Relaxed point defects in Al4SnO7 (Pmn21)

Each is one defect in a periodic cell, named by the atoms that it adds and removes. Nearby atoms may have rearranged, and its site needn't be the most stable one. Unless it was free, the lattice is the bulk crystal's, which may come from another functional.

One interstitial B atom (Al32BO56Sn8, charge +3), loosely relaxed in r2SCAN:
97
Lattice="0 -10.355 0 0 -5.1775 9.9318 -12.64 0 0" pbc="T T T"
Al -11.121 -9.441 0.035
Al -1.516 -9.441 0.033
Al -9.541 -6.846 0
Al -11.159 -4.293 0.005
Al -1.478 -4.294 0.002
Al -9.776 -1.771 0.014
Al -2.866 -1.769 0.014
O -11.04 -5.997 0.383
O -1.597 -5.998 0.386
O -8.189 -0.977 0.412
O -4.455 -0.979 0.403
O -12.638 -8.688 0.496
O -11.113 -0.8 0.538
O -1.529 -0.798 0.539
O 0 -3.561 0.604
O -8.097 -6.19 0.715
O -4.539 -6.191 0.713
O -9.848 -8.411 0.821
O -2.789 -8.411 0.818
O -9.846 -3.327 0.816
O -2.792 -3.328 0.81
Sn -12.638 -6.885 1.708
Sn -0.001 -1.736 1.887
Al -7.869 -11.243 2.188
Al -4.77 -11.244 2.18
Al -7.821 -6.085 2.43
Al -4.816 -6.086 2.428
Al -9.424 -8.622 2.541
Al -3.211 -8.621 2.538
Al -9.419 -3.529 2.531
Al -3.217 -3.528 2.526
O -7.908 -9.556 2.64
O -4.725 -9.557 2.634
O -6.319 -1.63 2.561
O -7.885 -4.37 2.843
O -4.748 -4.371 2.841
O -6.319 -6.85 2.872
O -9.053 -1.868 3.133
O -3.583 -1.867 3.126
O -10.789 -9.273 3.29
O -1.841 -9.265 3.287
O -10.79 -4.116 3.318
O -1.842 -4.11 3.313
O -8.973 -7.08 3.371
O -3.667 -7.081 3.371
Sn -6.315 -8.798 3.954
Sn -6.317 -3.322 4.023
Al -9.519 -12.049 4.909
Al -3.114 -12.047 4.903
Al -11.084 -9.435 4.965
Al -1.547 -9.431 4.961
Al -11.044 -4.357 4.996
Al -1.586 -4.356 4.991
Al -9.215 -6.922 5.154
Al -3.418 -6.92 5.154
O -11.022 -11.182 5.313
O -1.611 -11.18 5.304
O -12.635 -8.736 5.498
O -10.676 -5.997 5.517
O -1.957 -5.994 5.511
O -12.635 -3.757 5.504
O -8.097 -11.426 5.638
O -4.535 -11.428 5.635
O -9.731 -8.515 5.796
O -2.9 -8.514 5.793
O -7.56 -6.583 5.83
O -5.064 -6.574 5.85
O -9.804 -3.271 5.766
O -2.825 -3.269 5.762
B -6.319 -6.579 6.4
Sn 0 -12.121 6.551
Sn -12.633 -6.93 6.694
Al -7.907 -11.227 7.311
Al -4.729 -11.227 7.308
Al -9.419 -13.847 7.499
Al -3.214 -13.847 7.493
Al -9.424 -8.662 7.541
Al -3.208 -8.667 7.538
O -7.973 -9.589 7.923
O -4.662 -9.589 7.921
O -6.323 -6.546 7.887
O -6.317 -11.726 8.03
O -7.881 -4.271 8.016
O -4.751 -4.274 8.009
O -9.108 -12.222 8.206
O -3.53 -12.224 8.204
O -9.207 -7.032 8.25
O -3.421 -7.036 8.247
O -10.719 -14.58 8.307
O -1.914 -14.58 8.304
O -10.883 -9.151 8.279
O -1.752 -9.17 8.273
Al -7.878 -5.93 8.539
Al -4.756 -5.936 8.519
Sn -6.311 -13.515 9.252
Sn -6.316 -9.674 9.447
Al -3.095 -12.024 9.93

One interstitial B atom (Al32BO56Sn8, charge +1), loosely relaxed in r2SCAN:
97
Lattice="0 -10.355 0 0 -5.1775 9.9318 -12.64 0 0" pbc="T T T"
Al -11.111 -9.441 0.014
Al -1.526 -9.44 0.011
Al -9.452 -6.893 0.135
Al -3.184 -6.893 0.13
O -10.964 -6.006 0.449
O -1.672 -6.006 0.444
O -11.109 -0.827 0.366
O -1.528 -0.826 0.362
O 0.001 -8.709 0.511
O -12.638 -3.608 0.495
O -8.224 -0.972 0.698
O -4.413 -0.973 0.696
O -9.87 -3.255 0.771
O -2.766 -3.254 0.768
O -9.836 -8.48 0.861
O -2.801 -8.479 0.857
O -8.018 -6.332 0.903
O -4.617 -6.332 0.899
Sn 0 -6.899 1.728
Sn 0.001 -1.731 1.673
Al -7.864 -11.21 2.369
Al -4.774 -11.21 2.366
Al -9.456 -3.418 2.503
Al -3.181 -3.418 2.5
Al -9.372 -8.64 2.58
Al -3.266 -8.638 2.576
Al -7.829 -5.977 2.56
Al -4.808 -5.975 2.556
O -6.319 -1.638 2.743
O -7.928 -4.246 2.825
O -4.71 -4.245 2.822
O -7.91 -9.55 2.927
O -4.728 -9.55 2.923
O -10.809 -9.177 3.321
O -1.829 -9.174 3.319
O -9.022 -7.032 3.345
O -3.616 -7.031 3.342
O -10.788 -4.128 3.282
O -1.849 -4.128 3.279
O -9.11 -1.833 3.271
O -3.527 -1.832 3.267
O -6.318 -6.286 3.531
Sn -6.318 -3.332 4.055
Sn -6.319 -9.367 4.637
B -6.315 -6.988 4.878
Al -9.61 -12.003 4.985
Al -3.027 -12.003 4.981
Al -11.122 -9.413 4.978
Al -1.515 -9.412 4.975
Al -11.065 -4.32 4.956
Al -1.573 -4.32 4.954
Al -9.344 -6.939 5.064
Al -3.293 -6.938 5.061
O -11.14 -11.156 5.306
O -1.498 -11.156 5.303
O 0.001 -8.663 5.524
O -10.763 -5.981 5.494
O -1.875 -5.98 5.492
O 0.001 -3.725 5.482
O -7.655 -6.495 5.675
O -4.985 -6.494 5.673
O -8.344 -11.293 5.85
O -4.295 -11.295 5.845
O -9.758 -8.505 5.794
O -2.88 -8.504 5.791
O -9.883 -3.238 5.782
O -2.755 -3.238 5.778
Sn 0 -12.11 6.609
Sn -12.637 -6.843 6.703
Al -9.418 -13.825 7.496
Al -3.22 -13.825 7.492
Al -7.854 -11.241 7.471
Al -4.784 -11.241 7.468
Al -9.397 -8.72 7.523
Al -3.24 -8.72 7.52
Al -7.779 -6.119 7.461
Al -4.859 -6.118 7.459
O -7.898 -4.391 7.685
O -4.74 -4.39 7.68
O -6.318 -11.987 7.88
O -7.884 -9.537 7.971
O -4.753 -9.538 7.968
O -6.318 -6.813 8.107
O -10.815 -9.316 8.237
O -1.822 -9.314 8.233
O -9.128 -7.051 8.158
O -3.51 -7.051 8.155
O -10.76 -14.5 8.279
O -1.877 -14.499 8.275
O -9.025 -12.288 8.348
O -3.611 -12.288 8.343
Sn -6.318 -13.825 9.047
Sn -6.318 -8.691 9.299
Al -11.11 -9.49 9.915
Al -1.527 -9.489 9.911
Al -9.596 -6.84 9.905
Al -3.04 -6.839 9.902

One interstitial B atom (Al32BO56Sn8, charge +2, atomic moments summing to 0.5 μB), loosely relaxed in r2SCAN:
97
Lattice="0 -10.355 0 0 -5.1775 9.9318 -12.64 0 0" pbc="T T T"
Al -11.128 -9.438 0.01
Al -1.506 -9.437 0.01
Al -11.157 -4.251 0.016
Al -1.478 -4.251 0.016
O -11.063 -5.979 0.279
O -1.573 -5.978 0.282
O -12.637 -8.698 0.518
O -8.236 -1.014 0.492
O -4.397 -1.012 0.492
O -11.124 -0.809 0.472
O -1.509 -0.808 0.472
O -8.163 -6.128 0.73
O -4.473 -6.128 0.729
O -12.637 -3.572 0.662
O -9.865 -8.402 0.808
O -2.769 -8.402 0.808
O -9.844 -3.326 0.838
O -2.789 -3.324 0.838
Sn -12.637 -6.846 1.642
Sn -12.637 -1.691 1.847
Al -7.878 -11.261 2.232
Al -4.757 -11.261 2.233
Al -7.829 -6.082 2.43
Al -4.806 -6.082 2.431
Al -9.437 -8.628 2.527
Al -3.199 -8.628 2.527
Al -9.412 -3.542 2.545
Al -3.222 -3.542 2.545
O -4.71 -9.561 2.649
O -6.318 -1.623 2.631
O -7.927 -9.562 2.65
O -6.317 -6.868 2.82
O -7.876 -4.374 2.877
O -4.758 -4.374 2.879
O -9.07 -1.886 3.167
O -3.564 -1.886 3.167
O -10.794 -9.288 3.29
O -1.843 -9.29 3.29
O -8.993 -7.087 3.345
O -3.641 -7.086 3.344
O -10.776 -4.185 3.305
O -1.858 -4.186 3.305
Sn -6.318 -8.787 3.955
Sn -6.318 -3.337 4.075
Al -9.521 -12.056 4.931
Al -3.114 -12.056 4.931
Al -11.082 -9.443 4.968
Al -1.554 -9.444 4.968
Al -11.046 -4.385 4.986
Al -1.59 -4.385 4.986
Al -9.217 -6.919 5.131
Al -3.419 -6.919 5.131
O -11.019 -11.184 5.331
O -1.615 -11.185 5.33
O -12.638 -8.768 5.526
O -10.667 -6.006 5.53
O -1.968 -6.007 5.53
O -12.638 -3.753 5.47
O -8.092 -11.438 5.641
O -4.542 -11.438 5.642
O -7.546 -6.597 5.693
O -5.09 -6.597 5.691
O -9.74 -8.511 5.796
O -2.894 -8.51 5.796
O -9.822 -3.282 5.755
O -2.813 -3.282 5.755
B -6.318 -6.608 6.305
Sn -12.638 -12.175 6.558
Sn 0.001 -7.014 6.796
Al -7.905 -11.227 7.319
Al -4.729 -11.227 7.319
Al -9.433 -13.864 7.489
Al -3.201 -13.863 7.49
Al -9.409 -8.587 7.542
Al -3.226 -8.586 7.543
O -6.316 -6.623 7.75
O -8.051 -9.601 7.943
O -4.583 -9.601 7.945
O -6.317 -11.619 8.038
O -7.928 -4.3 8
O -4.707 -4.299 7.999
O -9.125 -12.229 8.185
O -3.508 -12.228 8.185
O -10.794 -14.511 8.275
O -1.839 -14.51 8.275
O -10.916 -8.891 8.33
O -1.718 -8.893 8.33
O -9.095 -6.983 8.252
O -3.538 -6.981 8.252
Al -7.728 -5.917 8.654
Al -4.905 -5.915 8.655
Sn -6.319 -13.776 9.324
Sn -6.318 -9.787 9.442
Al -9.545 -12.018 9.904
Al -3.09 -12.018 9.905
Al -9.771 -6.971 9.904
Al -2.862 -6.969 9.905

One interstitial N atom (Al32NO56Sn8, charge -3), loosely relaxed in r2SCAN:
97
Lattice="0 -10.355 0 0 -5.1775 9.9318 -12.64 0 0" pbc="T T T"
Al -3.08 -6.857 0.026
Al -3.012 -1.656 0.036
Al -9.517 -1.638 0.047
O -11.103 -5.985 0.266
O -1.571 -5.953 0.278
O -12.593 -8.68 0.44
O -11.04 -0.768 0.375
O -1.499 -0.791 0.382
O -12.503 -3.596 0.453
O -2.703 -8.427 0.79
O -9.88 -8.328 0.79
O -4.48 -6.267 0.778
O -2.655 -3.262 0.755
O -9.87 -3.232 0.791
O -4.429 -1.111 0.765
O -8.204 -0.909 0.828
O -8.079 -6.324 0.851
Sn -12.556 -6.836 1.617
Sn -12.536 -1.766 1.643
Al -4.793 -11.202 2.421
Al -4.805 -6.061 2.449
Al -7.871 -11.156 2.51
Al -9.46 -8.578 2.511
Al -3.166 -8.638 2.52
Al -7.822 -6.05 2.506
Al -9.467 -3.467 2.509
Al -3.154 -3.44 2.47
O -4.553 -9.572 2.838
O -7.952 -4.299 2.82
O -4.65 -4.308 2.774
O -6.332 -1.595 2.91
O -8.116 -9.537 3.045
O -1.694 -9.172 3.231
O -10.927 -9.134 3.234
O -6.303 -6.451 3.164
O -1.759 -4.034 3.235
O -9.134 -6.991 3.314
O -3.515 -7.027 3.254
O -10.814 -4.16 3.286
O -9.118 -1.892 3.29
O -3.54 -1.883 3.259
Sn -6.294 -3.502 4.007
Al -11.109 -9.488 4.893
Al -1.473 -9.445 4.892
Al -1.546 -4.313 4.917
Al -9.557 -12.08 5.003
Al -3.113 -12.013 4.963
Al -9.484 -6.985 5.048
Al -3.196 -6.917 4.993
Al -11.1 -4.383 4.966
O -11.101 -11.232 5.226
O -1.57 -11.18 5.254
Sn -6.617 -8.554 5.324
O -1.848 -5.929 5.372
O -12.633 -3.622 5.43
O -10.819 -6.003 5.521
O -12.606 -8.882 5.594
O -2.736 -8.507 5.737
O -2.744 -3.223 5.745
O -4.456 -11.353 5.763
O -9.833 -8.595 5.762
O -7.914 -6.712 5.775
O -9.871 -3.313 5.751
O -8.287 -11.409 5.874
O -4.656 -6.583 5.852
Sn -0.014 -12.127 6.514
Sn -12.532 -7.4 7.188
N -7.448 -9.193 7.3
Al -9.334 -13.958 7.421
Al -4.749 -11.18 7.434
Al -3.183 -13.793 7.462
Al -7.909 -11.049 7.527
Al -9.334 -8.764 7.541
Al -3.093 -8.564 7.468
Al -7.727 -6.247 7.451
Al -4.73 -6.037 7.487
O -7.84 -4.516 7.57
O -4.676 -4.31 7.718
O -4.5 -9.5 7.911
O -6.299 -11.792 7.966
O -11.112 -8.639 8.093
O -6.198 -6.707 8.138
O -10.725 -14.504 8.228
O -1.805 -14.421 8.233
O -3.485 -12.197 8.227
O -1.585 -9.051 8.177
O -3.388 -6.977 8.239
O -8.725 -12.581 8.334
O -9.028 -7.098 8.302
O -9.345 -10.245 8.654
Sn -6.554 -13.661 9.026
Sn -6.306 -8.693 9.051
Al -10.938 -9.459 9.663
Al -9.455 -11.859 9.823
Al -11.052 -14.564 9.901
Al -1.465 -14.599 9.893
Al -1.399 -9.423 9.865

One interstitial N atom (Al32NO56Sn8, charge -1), loosely relaxed in r2SCAN:
97
Lattice="0 -10.355 0 0 -5.1775 9.9318 -12.64 0 0" pbc="T T T"
Al -11.12 -9.472 0.031
Al -1.529 -9.492 0.036
Al -9.531 -6.921 0.026
Al -11.075 -4.351 0.022
Al -1.51 -4.348 0.002
Al -9.522 -1.696 0.04
Al -3.093 -6.893 0.08
Al -3.073 -1.727 0.073
O -11.046 -6.07 0.446
O -1.568 -6.056 0.444
O -11.054 -0.851 0.386
O -1.565 -0.862 0.436
O -12.616 -3.615 0.475
O -0.008 -8.785 0.575
O -9.833 -8.496 0.835
O -2.791 -8.486 0.842
O -8.184 -6.188 0.779
O -4.464 -6.206 0.818
O -9.849 -3.282 0.828
O -2.744 -3.319 0.836
O -4.456 -1.084 0.815
O -8.19 -0.971 0.812
Sn -12.611 -1.77 1.678
Sn -12.624 -6.941 1.77
Al -7.863 -6.024 2.448
Al -7.848 -11.167 2.484
Al -4.796 -11.218 2.479
Al -4.811 -6.063 2.484
Al -3.227 -3.494 2.548
Al -3.248 -8.667 2.563
Al -9.442 -8.611 2.567
Al -9.414 -3.432 2.557
O -4.728 -9.527 2.879
O -7.896 -4.303 2.878
O -4.757 -4.336 2.881
O -7.962 -9.479 2.98
O -6.35 -6.726 3.016
O -6.335 -1.592 2.96
O -1.848 -9.286 3.309
O -10.886 -9.162 3.281
O -3.564 -7.058 3.321
O -9.104 -7.006 3.296
O -1.869 -4.167 3.313
O -10.775 -4.109 3.298
O -3.564 -1.909 3.318
O -9.111 -1.824 3.29
Sn -6.319 -3.408 4.141
Sn -6.422 -8.455 4.393
Al -11.206 -9.383 4.949
Al -3.106 -12.09 5.036
Al -9.599 -11.923 4.993
Al -1.58 -9.502 4.981
Al -11.094 -4.321 4.974
Al -1.526 -4.331 4.98
Al -9.502 -6.933 5.05
Al -3.152 -6.916 5.05
N -11.331 -6.203 5.212
O -11.15 -11.114 5.269
O -1.598 -11.226 5.354
O -1.67 -6.033 5.432
O -0.094 -8.774 5.542
O -0.01 -3.589 5.47
O -7.845 -6.847 5.691
O -4.466 -11.422 5.798
O -8.222 -11.285 5.764
O -9.892 -8.533 5.81
O -2.852 -8.522 5.806
O -4.566 -6.327 5.797
O -2.792 -3.327 5.808
O -9.973 -3.091 5.779
O -10.092 -5.54 6.027
Sn -12.601 -12.088 6.612
Sn -0.074 -6.924 6.724
Al -7.822 -6.234 7.32
Al -9.484 -13.929 7.413
Al -7.844 -11.289 7.427
Al -3.231 -13.869 7.53
Al -4.801 -11.282 7.462
Al -9.389 -8.746 7.5
Al -3.256 -8.72 7.531
Al -4.796 -6.119 7.479
O -7.947 -4.484 7.605
O -4.753 -4.388 7.837
O -6.324 -12.045 7.897
O -7.855 -9.576 7.886
O -4.784 -9.563 7.89
O -6.311 -6.802 8.045
O -1.877 -14.541 8.302
O -10.848 -14.402 8.309
O -9.026 -12.362 8.261
O -3.55 -12.278 8.296
O -10.708 -9.466 8.29
O -1.91 -9.433 8.278
O -9.067 -7.146 8.265
O -3.525 -7.111 8.286
Sn -6.433 -13.926 9.023
Sn -6.339 -8.681 9.198

One interstitial N atom (Al32NO56Sn8, charge +1, atomic moments summing to 1.5 μB), loosely relaxed in r2SCAN:
97
Lattice="0 -10.355 0 0 -5.1775 9.9318 -12.64 0 0" pbc="T T T"
Al -3.136 -6.887 0.045
Al -3.109 -1.706 0.027
Al -9.61 -6.994 0.074
Al -9.595 -1.668 0.098
O -11.176 -0.901 0.338
O -0.081 -8.725 0.376
O -11.019 -6.01 0.414
O -1.61 -6.039 0.389
O -0.015 -3.634 0.449
O -1.599 -0.852 0.389
O -10.043 -8.566 0.826
O -2.817 -8.49 0.789
O -4.505 -6.217 0.803
O -9.873 -3.293 0.83
O -2.787 -3.306 0.78
O -4.481 -1.026 0.77
O -8.279 -0.931 0.869
O -8.273 -6.889 1.193
Sn -0.049 -6.928 1.641
Sn -0.079 -1.82 1.669
Al -9.059 -8.367 2.299
Al -4.782 -11.215 2.444
Al -7.845 -11.18 2.511
Al -3.188 -8.654 2.529
Al -4.763 -6.045 2.487
Al -3.201 -3.466 2.512
Al -9.401 -3.463 2.551
O -11.574 -9.76 2.743
Al -7.815 -6.073 2.674
O -7.86 -4.333 2.764
O -4.7 -9.508 2.903
O -7.791 -9.446 2.887
O -4.716 -4.317 2.875
O -6.311 -1.571 2.963
O -6.258 -6.733 3.117
O -1.818 -4.125 3.246
O -1.79 -9.276 3.269
O -3.48 -7.043 3.269
O -9.071 -1.873 3.346
O -3.517 -1.863 3.263
N -10.608 -9.342 3.38
O -10.71 -4.18 3.353
O -9.08 -7.04 3.509
Sn -6.276 -3.415 4.134
Sn -6.217 -8.64 4.25
Al -1.456 -9.452 4.936
Al -1.488 -4.273 4.914
Al -3.062 -12.021 4.983
Al -3.043 -6.864 4.991
Al -11.066 -4.293 5.017
Al -9.508 -12.054 5.071
Al -9.518 -6.825 5.188
O -1.536 -11.174 5.34
Al -11.027 -9.468 5.311
O -1.536 -5.989 5.342
O -11.033 -11.201 5.443
O -12.58 -8.722 5.5
O -11.056 -6 5.492
O -12.609 -3.564 5.466
O -4.448 -11.393 5.745
O -4.437 -6.241 5.736
O -2.743 -3.266 5.741
O -8.184 -11.3 5.824
O -2.726 -8.459 5.754
O -9.793 -3.289 5.827
O -9.735 -8.448 5.909
O -8.155 -6.088 5.872
Sn -0.046 -12.123 6.678
Sn -0.044 -6.821 6.716
Al -3.236 -13.846 7.444
Al -4.778 -11.244 7.413
Al -4.772 -6.07 7.4
Al -9.365 -13.853 7.546
Al -7.807 -11.236 7.485
Al -3.206 -8.673 7.46
Al -7.803 -6.031 7.539
Al -9.313 -8.659 7.631
O -4.73 -9.521 7.821
O -4.757 -4.343 7.779
O -6.288 -11.971 7.96
O -7.835 -9.545 8.004
O -6.278 -6.792 7.97
O -7.854 -4.322 7.969
O -1.902 -14.583 8.193
O -10.778 -14.512 8.224
O -3.538 -12.261 8.248
O -10.745 -9.357 8.231
O -1.851 -9.373 8.207
O -3.528 -7.084 8.237
O -9.049 -12.246 8.335
O -9.054 -7.054 8.344
Sn -6.226 -13.82 9.172
Sn -6.197 -8.608 9.183
Al -11.23 -14.717 9.858
Al -1.59 -14.676 9.868
Al -11.111 -9.484 9.903
Al -1.548 -9.507 9.878

One interstitial N atom (Al32NO56Sn8, charge +3), loosely relaxed in r2SCAN:
97
Lattice="0 -10.355 0 0 -5.1775 9.9318 -12.64 0 0" pbc="T T T"
Al -3.082 -6.859 0.015
Al -3.09 -1.681 0.038
Al -9.591 -6.801 0.093
Al -9.585 -1.767 0.114
Al -1.472 -4.286 0.214
O -1.554 -6.028 0.411
O -11.071 -0.836 0.41
O -1.576 -0.816 0.363
O -12.624 -8.805 0.471
O -11.105 -5.987 0.619
O -9.841 -8.451 0.776
O -2.744 -8.469 0.75
O -4.453 -6.22 0.789
O -8.219 -6.114 0.831
O -0.009 -3.543 0.846
O -2.829 -3.291 0.781
O -8.187 -1.099 0.83
O -4.498 -1.061 0.751
O -9.801 -3.342 0.909
Al -11.196 -4.377 1.287
Sn -0.132 -7.129 1.755
Sn -0.053 -1.449 1.757
Al -4.794 -11.244 2.424
Al -7.805 -11.21 2.474
Al -9.368 -8.657 2.487
Al -3.221 -8.671 2.467
Al -7.78 -6.068 2.477
Al -4.767 -6.078 2.465
Al -3.263 -3.483 2.501
Al -9.173 -3.416 2.575
O -4.728 -9.527 2.819
O -7.855 -9.498 2.852
O -4.749 -4.356 2.893
O -6.281 -6.821 2.968
O -7.809 -4.381 3.037
O -6.3 -1.604 2.993
O -10.728 -4.197 3.057
O -10.754 -9.306 3.244
O -1.836 -9.342 3.211
O -1.864 -4.203 3.158
O -9.038 -7.071 3.319
O -3.516 -7.096 3.288
O -3.53 -1.882 3.26
O -9.065 -1.846 3.345
Sn -6.245 -8.668 4.141
Sn -6.186 -3.409 4.237
Al -11.074 -4.286 4.803
Al -1.563 -4.318 4.828
Al -11.167 -9.506 4.881
Al -1.529 -9.471 4.882
Al -9.556 -11.984 5.037
Al -3.108 -12.029 4.976
Al -9.575 -6.975 4.984
Al -3.106 -6.908 5.016
O -11.149 -11.222 5.334
O -1.563 -11.193 5.331
O -10.983 -5.972 5.259
O -1.581 -6.014 5.308
O -12.628 -3.599 5.254
O -0.017 -8.715 5.377
O -4.467 -11.366 5.745
O -9.87 -3.284 5.683
O -2.743 -3.277 5.707
O -8.251 -11.275 5.832
O -9.991 -8.545 5.816
O -2.719 -8.493 5.808
O -4.475 -6.248 5.775
O -8.208 -6.82 6.09
Sn -0.074 -12.229 6.492
Sn -0.005 -6.767 6.547
Al -8.796 -8.3 7.077
Al -3.194 -13.825 7.441
Al -4.78 -11.221 7.421
Al -9.449 -13.772 7.462
Al -7.853 -11.191 7.49
Al -3.131 -8.662 7.531
Al -4.761 -6.062 7.452
N -0.064 -9.883 7.581
Al -7.828 -6.02 7.647
O -7.929 -4.294 7.741
O -4.695 -4.329 7.828
O -6.316 -11.931 7.942
O -7.778 -9.46 7.857
O -4.608 -9.534 7.931
O -1.773 -14.472 8.138
O -6.28 -6.727 8.073
O -10.814 -14.484 8.187
O -3.501 -12.229 8.219
O -11.801 -9.542 8.217
O -3.451 -7.056 8.239
O -9.177 -12.167 8.276
O -1.67 -9.24 8.38
O -9.126 -7.098 8.354
Sn -6.259 -13.768 9.108
Sn -6.183 -8.617 9.258
Al -1.514 -14.646 9.817
Al -11.073 -14.657 9.872

One interstitial N atom (Al32NO56Sn8, charge -2, atomic moments summing to 0.7 μB), loosely relaxed in r2SCAN:
97
Lattice="0 -10.355 0 0 -5.1775 9.9318 -12.64 0 0" pbc="T T T"
Al -3.098 -6.847 0.022
Al -9.529 -1.625 0.033
Al -3.033 -1.63 0.021
O -11.124 -5.975 0.274
O -1.593 -5.942 0.293
O -12.61 -8.681 0.443
O -11.058 -0.773 0.392
O -1.51 -0.792 0.388
O -12.543 -3.577 0.524
O -2.728 -8.419 0.797
O -9.902 -8.313 0.802
O -4.48 -6.22 0.791
O -9.842 -3.227 0.796
O -2.732 -3.246 0.756
O -4.411 -0.993 0.766
O -8.228 -0.881 0.827
O -8.123 -6.259 0.869
Sn -12.581 -6.826 1.606
Sn -12.564 -1.72 1.676
Al -4.788 -11.143 2.427
Al -7.864 -11.11 2.497
Al -9.434 -8.57 2.501
Al -3.181 -8.627 2.519
Al -7.853 -6.023 2.517
Al -4.795 -6.036 2.457
Al -9.417 -3.448 2.518
Al -3.206 -3.432 2.479
O -4.71 -4.304 2.833
O -4.635 -9.488 2.882
O -7.89 -4.288 2.874
O -6.324 -1.54 2.902
O -7.981 -9.438 2.976
O -6.314 -6.637 3.123
O -1.744 -9.206 3.247
O -1.81 -4.045 3.224
O -10.837 -9.215 3.259
O -9.113 -7.003 3.336
O -3.533 -7.024 3.265
O -10.752 -4.167 3.287
O -9.075 -1.864 3.305
O -3.562 -1.856 3.256
Sn -6.297 -3.351 4.083
Sn -6.367 -8.247 4.595
Al -11.094 -9.515 4.918
Al -1.468 -9.456 4.907
Al -1.537 -4.307 4.901
Al -9.542 -12.088 5.024
Al -3.096 -12.013 4.963
Al -3.145 -6.91 4.997
Al -11.069 -4.399 4.962
Al -9.468 -7.015 5.077
O -11.09 -11.252 5.262
O -1.556 -11.186 5.266
O -1.817 -5.92 5.378
O -12.612 -3.631 5.394
O -10.792 -6.015 5.531
O -12.595 -8.882 5.586
O -4.449 -11.352 5.747
O -2.733 -8.504 5.749
O -7.863 -6.733 5.716
O -2.733 -3.224 5.741
O -9.84 -8.612 5.81
O -4.672 -6.568 5.751
O -9.852 -3.326 5.762
O -8.268 -11.413 5.888
Sn -0.004 -12.162 6.524
Sn -12.553 -7.393 7.197
Al -9.331 -14.005 7.434
Al -3.194 -13.809 7.45
Al -4.773 -11.203 7.415
Al -7.719 -6.304 7.406
Al -4.744 -6.065 7.415
Al -3.095 -8.592 7.481
Al -7.917 -11.145 7.556
N -7.508 -9.286 7.575
Al -9.391 -8.787 7.575
O -7.832 -4.568 7.55
O -4.694 -4.339 7.659
O -6.296 -11.881 7.939
O -4.512 -9.525 7.923
O -6.187 -6.762 8.098
O -10.728 -14.539 8.239
O -1.837 -14.449 8.241
O -3.514 -12.22 8.23
O -1.593 -9.043 8.213
O -11.14 -8.655 8.157
O -3.424 -6.991 8.218
O -9.047 -7.102 8.28
O -8.733 -12.631 8.362
O -9.367 -10.292 8.627
Sn -6.509 -13.766 8.965
Sn -6.197 -8.671 9.136
Al -9.473 -11.859 9.826
Al -10.995 -9.434 9.75
Al -11.065 -14.567 9.91
Al -1.484 -14.6 9.898
Al -1.435 -9.402 9.909

One interstitial N atom (Al32NO56Sn8, atomic moments summing to 0.7 μB), loosely relaxed in r2SCAN:
97
Lattice="0 -10.355 0 0 -5.1775 9.9318 -12.64 0 0" pbc="T T T"
Al -3.094 -6.874 0.049
Al -9.521 -6.863 0.08
Al -9.59 -1.699 0.066
Al -3.069 -1.668 0.062
Al -11.111 -9.515 0.219
O -11.172 -0.961 0.33
O -0.019 -8.634 0.37
O -11.043 -6.011 0.385
O -1.585 -6.009 0.386
O -1.56 -0.803 0.424
O -12.625 -3.624 0.474
O -2.77 -8.47 0.805
O -4.463 -6.204 0.798
O -9.834 -3.312 0.838
O -2.758 -3.276 0.808
O -4.459 -1.019 0.797
O -9.786 -8.435 0.879
O -8.156 -6.199 0.854
O -8.305 -0.938 0.886
Sn -0.01 -6.874 1.633
Sn -0.014 -1.757 1.727
O -11.509 -9.822 2.34
Al -7.853 -11.226 2.531
Al -4.791 -11.23 2.465
Al -3.201 -8.663 2.529
Al -9.22 -8.584 2.535
Al -7.799 -6.014 2.511
Al -4.769 -6.049 2.471
Al -3.21 -3.477 2.526
Al -9.396 -3.478 2.563
O -4.722 -9.513 2.888
O -7.853 -4.3 2.906
O -4.736 -4.326 2.868
O -7.784 -9.501 2.956
O -6.286 -6.76 3.013
O -6.314 -1.607 2.969
N -10.707 -9.379 3.293
O -1.848 -9.323 3.31
O -3.522 -7.064 3.296
O -1.867 -4.183 3.289
O -3.534 -1.882 3.294
O -9.04 -7.026 3.36
O -10.723 -4.178 3.357
O -9.104 -1.887 3.362
Sn -6.216 -8.602 4.23
Sn -6.278 -3.434 4.182
Al -3.079 -12.045 5.011
Al -1.517 -9.481 4.974
Al -3.072 -6.878 5.017
Al -11.099 -4.32 5.013
Al -1.523 -4.311 4.954
Al -9.546 -12.099 5.092
Al -11.112 -9.514 5.109
Al -9.519 -6.859 5.071
O -11.067 -11.236 5.446
O -1.556 -11.204 5.38
O -11.049 -6.037 5.436
O -1.556 -6.027 5.379
O -12.635 -8.762 5.511
O 0.001 -3.603 5.486
O -8.174 -11.386 5.794
O -4.446 -11.37 5.766
O -9.804 -8.491 5.784
O -2.775 -8.473 5.788
O -8.145 -6.21 5.821
O -4.442 -6.213 5.774
O -2.777 -3.29 5.77
O -9.872 -3.322 5.888
Sn -0.034 -12.137 6.703
Sn -0.018 -6.89 6.714
Al -4.775 -11.234 7.436
Al -4.771 -6.06 7.444
Al -3.238 -13.846 7.485
Al -7.819 -11.253 7.457
Al -9.345 -8.662 7.52
Al -3.218 -8.655 7.508
Al -7.807 -6.056 7.485
Al -9.407 -13.874 7.614
O -4.758 -4.335 7.836
O -7.84 -9.531 7.865
O -4.733 -9.516 7.863
O -7.849 -4.339 7.891
O -6.29 -11.966 7.953
O -6.283 -6.789 7.974
O -1.883 -14.558 8.216
O -10.738 -9.32 8.236
O -1.842 -9.333 8.233
O -9.061 -12.246 8.302
O -3.524 -12.247 8.257
O -9.042 -7.081 8.306
O -3.511 -7.056 8.272
O -10.7 -14.556 8.458
Sn -6.289 -13.806 9.159
Sn -6.287 -8.64 9.161
Al -1.507 -14.633 9.881
Al -11.091 -9.473 9.906
Al -1.516 -9.471 9.903
